Relaxed structures from a DFT study of one Ar atom in hydrogenated amorphous silicon carbonitride (SiCN:H) with 39% H (modelled as Si36N22C28H54)

They can include metastable forms, forms that only their symmetry keeps from distorting, and reference structures, such as a clean host or a free molecule. Many lattices were held, and may come from another functional. Learned potentials proposed many of the starting structures, and made any amorphous part.

A cell of the film with one added Ar (1 Ar, 28 C, 54 H, 22 N and 36 Si atoms), relaxed in r2SCAN+rVV10:
141
Lattice="11.5693 0.2679 -0.4327 0.2692 11.4984 0.0281 -0.4302 0.0328 11.6362" pbc="T T T"
C 7.864 11.099 0.101
Si 8.808 1.016 0.303
H 8.271 3.429 0.28
C 5.36 6.916 0.31
N 4.951 3.017 0.381
H 0.389 3.493 0.557
H 0.461 5.394 0.562
H 11.408 8.489 0.71
H 3.552 9.771 0.693
C 0.176 2.448 0.768
Si 3.404 3.707 0.936
C 8.006 2.622 0.982
H 11.01 2.737 1.138
Si 3.663 6.817 1.068
H 6.137 6.836 1.077
C 0.722 8.871 1.116
H 4.774 10.849 1.065
C 5.042 0.284 1.227
Si 1.756 1.538 1.179
Si 0.341 10.701 1.184
C 10.16 0.322 1.543
Si 6.267 3.109 1.546
Si 6.968 11.051 1.803
N 1.776 11.448 1.833
H 10.701 1.217 1.881
H 8.569 2.867 1.902
H 6.423 4.541 1.925
C 3.35 5.224 1.954
C 2.895 2.433 2.261
H 4.053 8.941 2.299
H 11.554 6.885 2.407
C 3.457 8.04 2.484
Si 4.302 1.271 2.595
H 4.268 5.074 2.551
Si 1.644 8.457 2.699
N 6.265 9.801 2.838
N 7.778 0.385 2.953
N 5.71 2.236 2.966
H 6.857 9.012 3.104
Si 9.674 11.283 3.216
H 9.624 9.794 3.285
Si 2.105 5.488 3.421
C 0.899 6.901 3.369
Si 2.106 11.339 3.513
H 5.619 6.759 3.657
N 1.449 9.783 3.811
Si 2.075 2.663 3.899
N 1.128 4.114 3.899
C 3.909 11.592 3.929
Si 6.863 1.446 3.986
Si 4.286 7.325 4.033
N 1.028 1.268 4.13
Si 5.33 10.385 4.236
H 7.308 3.62 4.263
H 0.623 7.032 4.425
N 7.715 2.768 4.647
N 3.326 5.919 4.643
H 10.754 5.722 4.674
H 1.16 9.499 4.734
N 10.528 11.73 4.784
Si 11.364 1.585 4.893
N 10.488 3.088 4.907
H 5.436 4.415 4.968
C 5.9 0.384 5.157
Si -0.03 4.218 5.237
C 4.735 8.805 5.164
H 9.534 8.644 5.251
C 3.217 2.777 5.435
Si 4.152 1.068 5.46
Si 4.053 4.537 5.495
H 8.56 5.589 5.507
Si 8.946 3.136 5.782
H 3.857 9.101 5.757
H 5.5 8.466 5.881
H 8.335 9.762 5.923
H 6.503 0.223 6.059
C 9.328 9.323 6.085
H 1.524 10.141 6.224
Si 10.65 10.634 6.224
C 8.641 4.888 6.345
H 0.787 8.519 6.314
N 0.929 4.211 6.681
N 0.727 1.448 6.793
H 1.484 5.059 6.812
C 0.787 9.525 6.759
N 3.806 0.291 6.95
Si 1.896 2.779 6.868
H 7.691 4.918 6.895
H 9.428 5.252 7.016
H 9.29 8.725 7.001
H 4.504 10.864 7.011
N 8.523 2.115 7.178
N 4.061 4.943 7.174
H 7.565 2.464 7.329
H 4.173 5.917 7.437
C 10.623 11.507 7.912
H 5.494 2.91 7.98
H 7.178 11.01 7.955
Si 0.324 0.844 8.348
H 2.881 8.65 8.306
Si 8.803 0.932 8.416
Si 4.309 3.734 8.385
Si 1.662 9.509 8.407
Si 3.288 0.783 8.499
C 2.807 2.619 8.481
H 0.765 6.057 8.702
N 7.748 11.338 8.73
H 11.239 5.022 8.766
C 2.044 11.269 8.892
H 10.888 6.72 9.191
H 9.269 8.623 9.173
H 5.569 1.117 9.323
Si 10.901 10.359 9.437
N 0.179 2.172 9.526
C 0.112 5.708 9.507
H 4.633 4.411 9.656
N 0.613 8.891 9.675
C 4.663 0.706 9.773
H 6.652 9.281 9.851
Ar 7.996 5.725 10.037
C 9.399 9.369 9.972
H 5.159 11.145 9.999
Si 1.776 2.698 10.051
H 8.507 2.663 10.085
Si 7.769 10.237 10.111
C 8.987 1.677 10.174
Si 10.789 1.839 10.439
H 3.571 9.464 10.64
Si 1.901 11.269 10.722
H 9.66 8.801 10.87
N 1.994 4.076 11.115
Si 1.044 5.535 11.097
C 0.038 11.294 11.087
H 5.073 6.132 11.228
Si 1.362 8.523 11.236
C 2.304 1.381 11.256
C 2.751 9.731 11.315
H 6.608 11.685 11.263
Si 4.141 1.4 11.434
N 1.997 6.933 11.442
H 5.074 7.896 11.416

A cell of the film with one added Ar (1 Ar, 28 C, 54 H, 22 N and 36 Si atoms), relaxed in r2SCAN+rVV10:
141
Lattice="11.5693 0.2679 -0.4327 0.2692 11.4984 0.0281 -0.4302 0.0328 11.6362" pbc="T T T"
C 7.863 11.103 0.101
Si 8.806 1.02 0.3
H 8.259 3.435 0.267
C 5.358 6.923 0.313
N 4.948 3.016 0.379
H 0.439 5.394 0.518
H 0.39 3.492 0.551
H 11.406 8.489 0.714
H 3.551 9.771 0.694
C 0.175 2.448 0.765
Si 3.401 3.707 0.933
C 8.003 2.631 0.976
H 11.009 2.741 1.135
Si 3.66 6.816 1.068
H 6.127 6.843 1.087
C 0.72 8.872 1.117
H 4.774 10.848 1.065
C 5.04 0.284 1.226
Si 1.754 1.537 1.178
Si 0.338 10.702 1.183
C 10.158 0.326 1.541
Si 6.262 3.111 1.544
Si 6.969 11.054 1.802
N 1.774 11.448 1.832
H 10.7 1.22 1.88
H 8.57 2.882 1.891
H 6.41 4.542 1.924
C 3.349 5.222 1.953
C 2.892 2.433 2.26
H 4.056 8.94 2.296
H 11.568 6.879 2.386
H 4.267 5.071 2.549
Ar 8.702 6.648 2.465
C 3.458 8.039 2.483
Si 4.3 1.272 2.594
Si 1.645 8.457 2.699
N 6.269 9.803 2.838
N 7.778 0.391 2.951
N 5.707 2.238 2.965
H 6.862 9.015 3.103
Si 9.672 11.285 3.214
H 9.619 9.797 3.281
Si 2.107 5.488 3.422
C 0.902 6.899 3.364
Si 2.105 11.338 3.512
H 5.62 6.758 3.654
N 1.449 9.783 3.812
Si 2.074 2.663 3.898
N 1.127 4.115 3.9
C 3.908 11.591 3.927
Si 6.862 1.451 3.985
Si 4.288 7.324 4.031
N 1.027 1.267 4.128
Si 5.332 10.386 4.235
H 7.308 3.63 4.259
H 0.607 7.027 4.415
N 7.712 2.776 4.645
N 3.327 5.919 4.643
H 10.758 5.724 4.682
H 1.162 9.498 4.735
N 10.528 11.728 4.781
Si 11.363 1.583 4.89
N 10.486 3.087 4.904
H 5.436 4.414 4.971
C 5.9 0.387 5.156
Si -0.031 4.216 5.238
H 9.538 8.641 5.244
C 4.739 8.804 5.163
C 3.215 2.776 5.433
Si 4.151 1.067 5.458
Si 4.052 4.536 5.496
H 8.571 5.595 5.542
Si 8.945 3.133 5.78
H 3.861 9.1 5.758
H 5.505 8.465 5.878
H 8.336 9.761 5.908
H 6.502 0.226 6.058
C 9.327 9.321 6.076
H 1.525 10.133 6.224
Si 10.649 10.631 6.221
H 0.786 8.513 6.318
C 8.655 4.879 6.367
N 0.924 4.203 6.684
N 0.726 1.443 6.791
H 1.469 5.054 6.832
C 0.785 9.52 6.76
N 3.804 0.288 6.948
Si 1.895 2.774 6.866
H 7.714 4.908 6.931
H 9.455 5.223 7.033
H 9.283 8.723 6.993
H 4.501 10.861 7.007
N 8.515 2.095 7.163
N 4.059 4.94 7.175
H 7.55 2.431 7.3
H 4.167 5.914 7.441
C 10.623 11.503 7.911
H 5.487 2.897 7.959
H 7.175 11.005 7.955
Si 0.322 0.84 8.346
H 2.881 8.65 8.307
Si 8.801 0.926 8.412
Si 4.31 3.725 8.379
Si 1.66 9.507 8.408
Si 3.287 0.78 8.497
C 2.805 2.615 8.479
H 11.336 5.029 8.669
H 0.817 6.136 8.7
N 7.746 11.334 8.73
C 2.043 11.266 8.892
H 10.892 6.69 9.149
H 9.268 8.617 9.184
H 5.568 1.115 9.322
Si 10.899 10.357 9.437
N 0.178 2.17 9.523
C 0.154 5.719 9.464
H 4.647 4.392 9.652
N 0.612 8.89 9.677
C 4.661 0.703 9.772
H 6.65 9.28 9.857
Si 1.775 2.695 10.049
C 9.397 9.369 9.977
H 5.159 11.143 9.999
H 8.506 2.663 10.077
Si 7.767 10.237 10.113
C 8.986 1.676 10.17
Si 10.787 1.838 10.436
H 3.568 9.463 10.64
Si 1.899 11.268 10.722
H 9.659 8.809 10.88
N 1.994 4.075 11.11
Si 1.046 5.535 11.076
C 0.037 11.293 11.086
H 5.082 6.147 11.225
Si 1.359 8.522 11.238
C 2.302 1.38 11.255
C 2.748 9.73 11.316
H 6.606 11.686 11.262
Si 4.139 1.399 11.433
N 1.994 6.933 11.444
H 5.07 7.91 11.431

A cell of the film with one added Ar (1 Ar, 28 C, 54 H, 22 N and 36 Si atoms), relaxed in r2SCAN+rVV10:
141
Lattice="11.5693 0.2679 -0.4327 0.2692 11.4984 0.0281 -0.4302 0.0328 11.6362" pbc="T T T"
C 7.866 11.099 0.092
Si 8.809 1.016 0.293
H 8.257 3.427 0.252
C 5.366 6.922 0.315
N 4.952 3.014 0.373
H 0.386 3.49 0.549
H 0.502 5.383 0.618
H 11.41 8.483 0.707
H 3.553 9.766 0.684
C 0.175 2.444 0.759
Si 3.406 3.704 0.928
C 8.006 2.626 0.966
Ar 9.062 6.456 1.044
H 11.009 2.734 1.128
Si 3.665 6.815 1.058
H 6.126 6.857 1.101
C 0.724 8.866 1.109
H 4.775 10.846 1.06
C 5.043 0.281 1.22
Si 1.757 1.536 1.171
Si 0.342 10.697 1.176
C 10.161 0.32 1.534
Si 6.267 3.108 1.538
Si 6.971 11.051 1.794
N 1.777 11.446 1.825
H 10.704 1.214 1.872
H 8.576 2.884 1.877
H 6.421 4.541 1.916
C 3.353 5.222 1.945
C 2.896 2.43 2.254
H 4.059 8.938 2.288
H 11.557 6.888 2.418
H 4.272 5.074 2.541
C 3.461 8.038 2.476
Si 4.303 1.27 2.587
Si 1.648 8.455 2.693
N 6.272 9.799 2.83
N 7.781 0.387 2.943
N 5.711 2.236 2.958
H 6.866 9.011 3.095
Si 9.676 11.282 3.207
H 9.624 9.794 3.276
Si 2.111 5.487 3.414
C 0.908 6.903 3.371
Si 2.108 11.338 3.505
H 5.626 6.758 3.647
N 1.452 9.782 3.804
Si 2.078 2.662 3.892
N 1.131 4.114 3.893
C 3.912 11.59 3.921
Si 6.865 1.448 3.977
Si 4.292 7.322 4.024
N 1.03 1.266 4.122
Si 5.335 10.383 4.228
H 7.314 3.624 4.25
H 0.644 7.035 4.43
N 7.718 2.771 4.638
N 3.333 5.916 4.635
H 10.755 5.723 4.665
H 1.165 9.497 4.727
N 10.53 11.729 4.774
Si 11.366 1.584 4.884
N 10.491 3.088 4.899
H 5.442 4.41 4.966
C 5.903 0.384 5.149
Si -0.028 4.218 5.229
H 9.538 8.641 5.241
C 4.741 8.803 5.155
C 3.218 2.775 5.427
Si 4.154 1.066 5.452
Si 4.057 4.534 5.488
H 8.557 5.591 5.519
H 3.862 9.098 5.748
Si 8.948 3.135 5.774
H 5.506 8.464 5.872
H 8.338 9.76 5.911
H 6.506 0.223 6.05
C 9.33 9.321 6.074
H 1.527 10.139 6.217
Si 10.652 10.632 6.214
H 0.79 8.517 6.304
C 8.649 4.884 6.351
N 0.929 4.212 6.677
N 0.728 1.447 6.785
H 1.487 5.058 6.806
C 0.789 9.523 6.75
N 3.807 0.288 6.941
Si 1.897 2.778 6.861
H 7.709 4.91 6.915
H 9.447 5.242 7.012
H 9.292 8.723 6.991
H 4.503 10.86 7.001
N 8.522 2.105 7.163
N 4.061 4.94 7.168
H 7.56 2.446 7.307
H 4.17 5.914 7.432
H 7.176 11.008 7.947
C 10.626 11.503 7.902
H 5.491 2.901 7.96
Si 0.326 0.84 8.339
H 2.882 8.645 8.297
Si 8.805 0.926 8.405
Si 4.311 3.728 8.375
Si 1.663 9.504 8.398
Si 3.289 0.779 8.49
C 2.808 2.615 8.474
H 0.65 6.039 8.725
N 7.749 11.334 8.721
H 11.168 4.995 8.851
C 2.046 11.264 8.884
H 9.271 8.615 9.174
H 5.571 1.113 9.315
H 10.814 6.691 9.283
Si 10.902 10.355 9.427
N 0.181 2.167 9.518
H 4.643 4.399 9.647
C 0.043 5.688 9.565
N 0.614 8.885 9.665
C 4.664 0.702 9.765
H 6.653 9.279 9.846
Si 1.777 2.694 10.044
C 9.4 9.369 9.967
H 5.16 11.141 9.991
H 8.511 2.66 10.071
Si 7.77 10.236 10.103
C 8.99 1.672 10.163
Si 10.791 1.833 10.431
H 3.571 9.459 10.631
Si 1.903 11.265 10.714
H 9.664 8.81 10.87
N 1.996 4.072 11.108
Si 1.041 5.527 11.116
C 0.04 11.289 11.079
C 2.305 1.377 11.248
H 5.105 6.137 11.241
Si 1.362 8.518 11.227
C 2.751 9.726 11.306
H 6.609 11.683 11.255
Si 4.142 1.397 11.426
N 2 6.93 11.431
H 5.08 7.903 11.422

A cell of the film with one added Ar (1 Ar, 28 C, 54 H, 22 N and 36 Si atoms), relaxed in r2SCAN+rVV10:
141
Lattice="11.5693 0.2679 -0.4327 0.2692 11.4984 0.0281 -0.4302 0.0328 11.6362" pbc="T T T"
C 7.857 11.104 0.091
Si 8.801 1.021 0.293
H 8.261 3.434 0.267
C 5.352 6.917 0.298
N 4.945 3.022 0.372
H 0.382 3.496 0.549
H 0.462 5.396 0.568
H 11.4 8.494 0.701
H 3.545 9.775 0.683
C 0.169 2.451 0.759
Si 3.398 3.711 0.927
C 8 2.628 0.972
H 11.004 2.741 1.129
Si 3.656 6.822 1.058
H 6.13 6.869 1.068
C 0.715 8.875 1.107
H 4.766 10.854 1.056
C 5.035 0.288 1.218
Si 1.75 1.542 1.171
Si 0.334 10.705 1.175
C 10.153 0.327 1.534
Si 6.26 3.114 1.537
Si 6.962 11.055 1.793
N 1.769 11.453 1.824
H 10.694 1.222 1.871
H 8.564 2.875 1.89
H 6.415 4.546 1.915
C 3.343 5.228 1.945
C 2.888 2.437 2.253
H 4.047 8.945 2.288
H 11.547 6.89 2.401
H 4.261 5.08 2.541
C 3.45 8.044 2.474
Si 4.295 1.276 2.586
Si 1.637 8.461 2.689
N 6.259 9.805 2.829
N 7.772 0.389 2.943
N 5.704 2.241 2.958
H 6.851 9.018 3.095
Si 9.668 11.288 3.207
H 9.619 9.8 3.276
Si 2.099 5.493 3.412
C 0.894 6.907 3.361
Si 2.099 11.344 3.504
H 5.613 6.764 3.646
N 1.442 9.788 3.802
C 3.633 0.098 3.892
Si 2.069 2.668 3.891
N 1.122 4.119 3.891
Si 6.857 1.449 3.976
Si 4.28 7.329 4.023
N 1.021 1.273 4.121
Si 5.324 10.389 4.227
H 7.298 3.622 4.259
H 0.62 7.038 4.418
N 7.711 2.77 4.637
N 3.32 5.923 4.634
H 10.75 5.729 4.667
H 1.157 9.503 4.726
N 10.52 11.736 4.775
Si 11.357 1.591 4.884
N 10.482 3.095 4.898
H 5.431 4.419 4.959
C 5.894 0.388 5.148
Si -0.036 4.223 5.229
H 9.525 8.655 5.235
C 4.729 8.809 5.155
C 3.211 2.781 5.426
Si 4.146 1.072 5.451
Si 4.047 4.541 5.486
H 8.559 5.596 5.489
H 3.851 9.105 5.748
Si 8.94 3.143 5.772
H 5.494 8.47 5.871
H 8.329 9.762 5.931
H 6.497 0.228 6.049
C 9.325 9.326 6.077
H 1.518 10.148 6.215
Si 10.644 10.639 6.215
C 8.63 4.896 6.328
H 0.782 8.526 6.303
N 0.923 4.216 6.674
C 0.781 9.532 6.749
N 0.721 1.453 6.785
H 1.478 5.064 6.804
N 3.8 0.296 6.941
Si 1.89 2.784 6.859
H 7.675 4.929 6.867
H 9.41 5.259 7.007
H 9.301 8.719 6.988
H 4.495 10.868 7.001
N 8.523 2.133 7.179
N 4.057 4.948 7.165
H 7.579 2.508 7.353
H 4.159 5.924 7.428
H 7.16 11.029 7.949
C 10.616 11.512 7.902
H 5.49 2.921 7.984
Si 0.317 0.849 8.339
H 2.875 8.655 8.297
Si 8.797 0.939 8.407
Si 4.3 3.743 8.379
Si 1.655 9.514 8.398
Si 3.282 0.788 8.49
C 2.8 2.624 8.473
H 0.725 6.065 8.701
N 7.742 11.345 8.72
H 11.216 5.02 8.777
C 2.038 11.274 8.883
H 10.857 6.714 9.21
H 9.261 8.629 9.162
H 5.563 1.121 9.315
Si 10.894 10.364 9.427
N 0.172 2.176 9.517
C 0.086 5.708 9.514
H 4.614 4.424 9.651
N 0.606 8.895 9.665
C 4.656 0.71 9.764
H 6.644 9.288 9.84
Si 1.769 2.702 10.043
Ar 7.934 5.715 9.96
C 9.391 9.376 9.961
H 5.152 11.149 9.991
H 8.501 2.668 10.076
Si 7.761 10.243 10.1
C 8.981 1.681 10.166
Si 10.782 1.843 10.431
H 3.565 9.469 10.63
Si 1.895 11.274 10.713
H 9.652 8.807 10.86
N 1.987 4.08 11.107
Si 1.035 5.538 11.095
C 0.032 11.298 11.078
H 6.332 0.192 11.226
C 2.298 1.385 11.247
H 5.074 6.115 11.241
Si 1.355 8.527 11.226
C 2.744 9.735 11.306
Si 4.134 1.405 11.425
N 1.99 6.937 11.433
H 5.056 7.883 11.377

A cell of the film with one added Ar (1 Ar, 28 C, 54 H, 22 N and 36 Si atoms), relaxed in r2SCAN+rVV10:
141
Lattice="11.5693 0.2679 -0.4327 0.2692 11.4984 0.0281 -0.4302 0.0328 11.6362" pbc="T T T"
C 7.859 11.107 0.068
H 8.265 3.434 0.249
Si 8.804 1.022 0.274
C 5.354 6.923 0.274
N 4.947 3.023 0.351
H 0.388 3.498 0.529
H 0.453 5.4 0.527
C 0.173 2.454 0.74
H 11.402 8.496 0.678
H 3.547 9.776 0.66
Si 3.4 3.713 0.905
C 8.002 2.628 0.953
Si 3.658 6.823 1.034
H 6.132 6.847 1.042
H 4.768 10.855 1.035
Si 1.753 1.543 1.15
H 11.007 2.744 1.109
C 0.717 8.877 1.084
C 5.037 0.289 1.196
Si 0.336 10.707 1.153
C 10.156 0.328 1.513
Si 6.262 3.115 1.517
Si 6.963 11.055 1.77
N 1.772 11.454 1.803
H 10.697 1.223 1.851
H 8.564 2.875 1.872
H 6.417 4.547 1.895
C 3.347 5.23 1.921
C 2.891 2.439 2.231
H 4.05 8.946 2.265
H 11.553 6.89 2.369
H 4.265 5.082 2.518
C 3.453 8.045 2.451
Si 4.297 1.276 2.565
Si 1.64 8.463 2.666
N 6.259 9.805 2.806
N 7.774 0.386 2.92
N 5.706 2.241 2.937
H 6.851 9.016 3.071
Si 9.671 11.288 3.185
C 0.896 6.907 3.335
H 9.625 9.8 3.257
Si 2.103 5.494 3.389
Si 2.101 11.345 3.482
H 5.616 6.765 3.624
N 1.444 9.788 3.78
C 3.635 0.099 3.87
Si 2.072 2.669 3.869
N 1.126 4.121 3.869
Si 6.859 1.447 3.954
Si 4.282 7.33 4
N 1.023 1.274 4.099
H 7.287 3.616 4.25
Si 5.325 10.389 4.205
H 0.616 7.036 4.39
N 7.715 2.765 4.614
H 10.756 5.733 4.645
N 3.323 5.924 4.611
H 1.16 9.502 4.704
N 10.521 11.741 4.754
Si 11.359 1.595 4.862
N 10.485 3.099 4.876
H 5.433 4.421 4.938
C 5.896 0.386 5.125
C 4.731 8.809 5.132
Si -0.031 4.227 5.206
H 9.539 8.645 5.224
Si 4.149 1.073 5.429
C 3.214 2.782 5.404
H 8.536 5.591 5.41
Si 4.049 4.542 5.464
Si 8.942 3.152 5.747
H 3.853 9.105 5.725
H 5.496 8.47 5.848
H 8.332 9.763 5.883
H 6.499 0.228 6.027
C 9.325 9.329 6.053
H 1.518 10.151 6.193
Si 10.644 10.642 6.193
C 8.613 4.914 6.268
H 0.781 8.529 6.282
N 0.927 4.218 6.651
C 0.781 9.534 6.727
N 0.723 1.456 6.763
Si 1.893 2.786 6.838
H 7.653 4.948 6.799
H 1.481 5.066 6.784
N 3.804 0.298 6.921
H 9.384 5.308 6.94
H 9.284 8.735 6.972
H 4.505 10.872 6.983
N 4.057 4.95 7.143
N 8.542 2.168 7.178
H 7.623 2.584 7.392
H 4.162 5.926 7.403
H 7.169 11.036 7.922
C 10.617 11.517 7.879
H 5.496 2.93 7.973
Si 0.318 0.852 8.317
H 2.874 8.656 8.274
Si 8.802 0.949 8.386
Si 4.301 3.748 8.361
Si 1.656 9.516 8.375
Si 3.284 0.79 8.469
C 2.804 2.626 8.452
H 11.241 5.03 8.722
H 0.757 6.079 8.672
N 7.745 11.355 8.696
C 2.039 11.276 8.861
H 9.262 8.632 9.139
H 10.876 6.721 9.163
H 5.564 1.122 9.293
Si 10.895 10.367 9.404
N 0.176 2.177 9.498
C 0.107 5.715 9.473
H 4.608 4.435 9.631
N 0.606 8.899 9.643
C 4.658 0.711 9.743
H 6.645 9.296 9.811
Ar 7.973 5.658 9.931
C 9.391 9.38 9.937
Si 1.772 2.703 10.022
H 5.154 11.15 9.969
C 8.985 1.684 10.148
H 8.506 2.672 10.061
Si 7.762 10.25 10.074
Si 10.786 1.846 10.411
H 3.565 9.47 10.606
Si 1.896 11.276 10.691
H 9.649 8.812 10.837
N 1.989 4.082 11.084
Si 1.037 5.54 11.064
C 0.034 11.3 11.056
H 6.335 0.196 11.204
C 2.3 1.387 11.226
H 5.069 6.138 11.194
Si 1.356 8.529 11.204
C 2.745 9.736 11.283
Si 4.137 1.406 11.404
N 1.99 6.939 11.41
H 5.065 7.902 11.379

A cell of the film with one added Ar (1 Ar, 28 C, 54 H, 22 N and 36 Si atoms), relaxed in r2SCAN+rVV10:
141
Lattice="11.5693 0.2679 -0.4327 0.2692 11.4984 0.0281 -0.4302 0.0328 11.6362" pbc="T T T"
H 5.492 7.881 -0.181
C 7.853 11.107 0.123
Si 8.796 1.024 0.324
H 8.252 3.439 0.294
C 5.349 6.926 0.337
N 4.939 3.017 0.402
H 0.38 3.492 0.576
H 0.443 5.394 0.571
H 11.393 8.491 0.735
H 3.539 9.774 0.715
C 0.165 2.448 0.788
C 7.994 2.634 1.001
Si 3.393 3.708 0.956
Si 3.651 6.819 1.089
H 6.117 6.847 1.113
C 0.708 8.873 1.139
H 4.763 10.85 1.088
C 5.03 0.286 1.249
Si 1.745 1.538 1.201
H 10.999 2.741 1.158
Si 0.328 10.703 1.205
C 10.148 0.327 1.564
Si 6.252 3.113 1.568
Si 6.958 11.056 1.825
H 10.691 1.221 1.903
H 8.56 2.883 1.917
H 6.399 4.545 1.946
N 1.764 11.449 1.854
C 3.34 5.225 1.974
C 2.883 2.434 2.282
H 4.043 8.943 2.318
H 11.556 6.881 2.405
Ar 8.704 6.646 2.472
C 3.445 8.042 2.505
Si 4.29 1.273 2.617
H 4.257 5.075 2.571
Si 1.632 8.459 2.72
N 6.258 9.805 2.861
N 7.768 0.393 2.974
N 5.697 2.24 2.988
H 6.851 9.016 3.125
Si 9.662 11.287 3.237
H 9.61 9.799 3.305
Si 2.096 5.49 3.442
C 0.889 6.901 3.384
Si 2.095 11.34 3.534
H 5.608 6.762 3.674
N 1.437 9.785 3.833
Si 2.064 2.665 3.92
N 1.118 4.117 3.92
Si 6.852 1.453 4.008
C 3.898 11.594 3.95
N 1.017 1.269 4.15
Si 4.276 7.328 4.053
H 7.286 3.631 4.295
Si 5.321 10.388 4.258
H 0.591 7.026 4.435
N 7.702 2.778 4.669
H 10.748 5.725 4.7
N 3.316 5.921 4.664
H 1.155 9.499 4.758
N 10.517 11.731 4.804
Si 11.353 1.586 4.912
N 10.477 3.089 4.923
H 5.424 4.417 4.991
C 5.889 0.389 5.179
C 4.726 8.807 5.185
Si -0.04 4.218 5.258
H 9.532 8.641 5.267
Si 4.14 1.069 5.481
C 3.204 2.778 5.455
Si 4.04 4.539 5.517
H 8.568 5.603 5.57
Si 8.937 3.137 5.802
H 3.849 9.102 5.779
H 5.492 8.467 5.901
H 8.327 9.754 5.937
H 6.491 0.229 6.081
C 9.321 9.319 6.101
H 1.515 10.139 6.248
Si 10.639 10.633 6.244
H 0.777 8.518 6.337
C 8.656 4.885 6.391
N 0.916 4.209 6.704
N 0.715 1.447 6.813
H 1.465 5.058 6.844
C 0.776 9.524 6.781
Si 1.884 2.777 6.889
N 3.792 0.29 6.97
H 7.724 4.919 6.967
H 9.465 5.223 7.049
H 9.285 8.72 7.017
H 4.489 10.863 7.029
N 8.513 2.112 7.196
N 4.047 4.943 7.197
H 7.562 2.474 7.358
H 4.167 5.915 7.461
C 10.611 11.506 7.932
H 5.474 2.898 7.976
H 7.167 11.01 7.976
H 2.869 8.65 8.33
Si 0.311 0.843 8.369
Si 8.792 0.932 8.436
Si 4.299 3.727 8.399
Si 1.648 9.508 8.43
Si 3.276 0.782 8.52
C 2.794 2.618 8.502
H 11.282 5.018 8.744
H 0.765 6.106 8.728
N 7.736 11.341 8.751
C 2.032 11.268 8.913
H 10.862 6.69 9.205
H 9.254 8.623 9.201
H 5.557 1.117 9.344
N 0.167 2.172 9.546
C 0.116 5.71 9.515
Si 10.887 10.36 9.458
H 4.64 4.392 9.672
N 0.599 8.891 9.698
C 4.65 0.706 9.794
H 6.637 9.288 9.877
C 9.384 9.373 9.997
H 5.148 11.145 10.021
Si 1.764 2.698 10.072
H 8.498 2.668 10.103
Si 7.756 10.242 10.134
C 8.976 1.68 10.194
Si 10.777 1.84 10.459
H 3.557 9.464 10.662
Si 1.888 11.27 10.743
H 9.645 8.809 10.899
N 1.983 4.077 11.135
Si 1.034 5.536 11.113
C 0.026 11.295 11.108
H 6.327 0.193 11.257
C 2.292 1.382 11.277
H 5.075 6.15 11.25
Si 1.348 8.524 11.259
C 2.737 9.732 11.338
Si 4.128 1.401 11.456
N 1.984 6.935 11.465
